Relaxed structures: R-3m SrSn2As2(0001) on Pca21 ZrO2(100)

5 cells of SrSn2As2(0001) on 3 of ZrO2(100), with [10-10] along [011]; the film is strained by +1.8% and −2.1% in the plane and +0.4% along its normal. The learned potential PET-MAD placed the film on the substrate, for up to three pairs of terminations. DFT then relaxed up to 6 Å on each side of the interface, with the rest of the substrate held and the rest of the film rigid, and the same atoms of each slab alone.

The interface (20 As, 84 O, 20 Sn, 10 Sr and 42 Zr atoms), relaxed in r2SCAN+rVV10:
176
Lattice="5.0641 5.0854 0 -10.1283 5.0854 0 0 0 50.4" pbc="T T F"
O -5.038 3.837 7.311
O 0.026 3.836 7.311
O -5.038 8.922 7.311
O -7.619 6.23 7.494
O -2.555 6.23 7.494
O 2.509 6.23 7.494
Zr -3.848 2.555 8.261
Zr 1.216 2.555 8.261
Zr -3.848 7.64 8.261
Zr -6.298 5.036 8.417
Zr -1.233 5.036 8.417
Zr 3.831 5.036 8.417
O -2.325 3.485 9.116
O 2.74 3.485 9.116
O -2.325 8.57 9.116
O 0.097 1.267 9.372
O -4.967 6.352 9.372
O 0.097 6.352 9.372
O -4.953 3.8 9.909
O 0.111 3.8 9.909
O -4.953 8.885 9.909
O -7.363 5.948 10.238
O -2.299 5.948 10.238
O 2.765 5.948 10.238
Zr -1.213 2.543 10.857
Zr -6.277 7.628 10.857
Zr -1.213 7.629 10.857
Zr -8.939 5.065 11.145
Zr -3.875 5.065 11.145
Zr 1.19 5.065 11.145
O -2.859 3.311 11.741
O 2.206 3.311 11.741
O -2.859 8.397 11.741
O -0.178 1.264 12.159
O -5.242 6.349 12.159
O -0.178 6.349 12.159
O -5.248 3.803 12.48
O -0.184 3.803 12.48
O -5.248 8.888 12.48
O -7.954 5.795 12.951
O -2.889 5.795 12.951
O 2.175 5.795 12.951
Zr -3.885 2.551 13.487
Zr 1.179 2.551 13.487
Zr -3.885 7.636 13.487
Zr -6.244 5.094 13.812
Zr -1.179 5.094 13.812
Zr 3.885 5.094 13.812
O -2.175 3.252 14.348
O 2.889 3.252 14.348
O -2.175 8.337 14.348
O 0.195 1.272 14.875
O -4.869 6.357 14.875
O 0.195 6.357 14.875
O -4.869 3.814 15.06
O 0.195 3.814 15.06
O -4.869 8.9 15.06
O -7.239 5.795 15.587
O -2.175 5.795 15.587
O 2.889 5.795 15.587
Zr -1.179 2.551 16.123
Zr -6.244 7.636 16.123
Zr -1.179 7.636 16.123
Zr -8.949 5.094 16.448
Zr -3.885 5.094 16.448
Zr 1.179 5.094 16.448
O -2.889 3.252 16.984
O 2.175 3.252 16.984
O -2.889 8.337 16.984
O -0.195 1.272 17.511
O -5.259 6.357 17.511
O -0.195 6.357 17.511
O -5.259 3.814 17.696
O -0.195 3.814 17.696
O -5.259 8.9 17.696
O -7.954 5.795 18.223
O -2.889 5.795 18.223
O 2.175 5.795 18.223
Zr -3.885 2.551 18.759
Zr 1.179 2.551 18.759
Zr -3.885 7.636 18.759
Zr -6.244 5.094 19.084
Zr -1.179 5.094 19.084
Zr 3.885 5.094 19.084
O -2.175 3.252 19.62
O 2.889 3.252 19.62
O -2.175 8.337 19.62
O 0.19 1.261 20.099
O -4.877 6.348 20.097
O 0.187 6.35 20.096
O -4.882 3.814 20.404
O 0.175 3.814 20.413
O -4.899 8.894 20.42
O -7.264 5.837 20.833
O -2.196 5.847 20.842
O 2.861 5.854 20.838
Zr -1.193 2.527 21.424
Zr -6.265 7.601 21.424
Zr -1.188 7.618 21.422
Zr -8.928 5.085 21.722
Zr -3.85 5.093 21.713
Zr 1.206 5.097 21.714
O -2.781 3.39 22.322
O 2.283 3.397 22.309
O -2.803 8.45 22.316
O -0.118 1.271 22.672
O -5.152 6.374 22.674
O -0.115 6.354 22.664
O -5.184 3.833 23.157
O -0.097 3.83 23.206
O -5.167 8.928 23.239
O -7.788 6.021 23.416
O -2.752 5.991 23.499
O 2.306 6.011 23.482
Zr -3.868 2.505 24.13
Zr 1.263 2.505 24.122
Zr -3.837 7.58 24.14
Zr -6.278 5.109 24.315
Zr -1.216 5.074 24.354
Zr 3.847 5.144 24.36
O -2.483 8.777 25.032
O -2.522 3.633 25.069
O 2.592 3.652 25.061
O 0.066 1.326 25.256
O -5.101 6.39 25.276
O -0.075 6.462 25.251
Sn -4.764 3.629 27.45
Sn -0.622 4.54 27.521
Sn 3.342 5.638 27.545
Sn -7.718 6.599 27.474
Sn -3.688 7.697 27.549
As -3.002 5.258 28.847
As 0.03 2.2 28.88
As 0.988 6.333 28.855
As -6.099 8.348 28.897
As -7.048 4.284 28.958
Sr -2.334 2.927 30.855
Sr 1.705 3.956 30.862
Sr -9.419 4.96 30.867
Sr -5.356 5.995 30.857
Sr -1.327 7.001 30.863
As -4.678 3.634 32.836
As -0.627 4.651 32.836
As 3.424 5.668 32.836
As -7.717 6.685 32.836
As -3.666 7.702 32.836
Sn 0.05 2.273 34.198
Sn -7.04 4.307 34.198
Sn -2.988 5.324 34.198
Sn 1.063 6.341 34.198
Sn -6.027 8.376 34.198
Sn -2.302 2.966 36.448
Sn 1.749 3.983 36.448
Sn -9.392 5 36.448
Sn -5.34 6.017 36.448
Sn -1.289 7.034 36.448
As -4.664 3.643 37.808
As -0.613 4.66 37.808
As 3.439 5.677 37.808
As -7.702 6.694 37.808
As -3.651 7.712 37.808
Sr 0.077 2.308 39.785
Sr -7.012 4.342 39.785
Sr -2.961 5.359 39.785
Sr 1.09 6.377 39.785
Sr -6 8.411 39.785
As -2.271 3.006 41.714
As 1.781 4.024 41.714
As -9.361 5.041 41.714
As -5.309 6.058 41.714
As -1.258 7.075 41.714
Sn -4.624 3.696 43.103
Sn -0.573 4.713 43.103
Sn 3.479 5.73 43.103
Sn -7.662 6.747 43.103
Sn -3.611 7.764 43.103

The strained slab of R-3m SrSn2As2(0001) alone (20 As, 20 Sn and 10 Sr atoms), relaxed in r2SCAN+rVV10:
50
Lattice="5.0641 5.0854 0 -10.1283 5.0854 0 0 0 28.8" pbc="T T F"
Sn -4.737 3.565 6.578
Sn -0.685 4.582 6.577
Sn 3.366 5.599 6.577
Sn -7.775 6.616 6.578
Sn -3.724 7.633 6.577
As -0.003 2.218 7.973
As -7.093 4.252 7.973
As -3.041 5.269 7.973
As 1.01 6.287 7.973
As -6.08 8.321 7.973
Sr -2.349 2.918 9.937
Sr 1.702 3.935 9.937
Sr -9.439 4.952 9.937
Sr -5.388 5.969 9.937
Sr -1.336 6.986 9.937
As -4.694 3.617 11.913
As -0.643 4.634 11.913
As 3.409 5.652 11.913
As -7.732 6.668 11.913
As -3.681 7.686 11.913
Sn 0.035 2.257 13.276
Sn -7.055 4.291 13.276
Sn -3.004 5.308 13.276
Sn 1.048 6.325 13.276
Sn -6.042 8.359 13.276
Sn -2.317 2.95 15.525
Sn 1.734 3.967 15.525
Sn -9.407 4.984 15.525
Sn -5.356 6.001 15.525
Sn -1.305 7.018 15.525
As -4.68 3.627 16.885
As -0.628 4.644 16.885
As 3.423 5.661 16.885
As -7.718 6.678 16.885
As -3.667 7.695 16.885
Sr 0.062 2.292 18.863
Sr -7.028 4.326 18.863
Sr -2.977 5.343 18.863
Sr 1.075 6.36 18.863
Sr -6.015 8.395 18.863
As -2.286 2.99 20.791
As 1.765 4.007 20.791
As -9.376 5.024 20.791
As -5.325 6.042 20.791
As -1.273 7.059 20.791
Sn -4.64 3.68 22.181
Sn -0.588 4.697 22.181
Sn 3.463 5.714 22.181
Sn -7.678 6.731 22.181
Sn -3.627 7.748 22.181
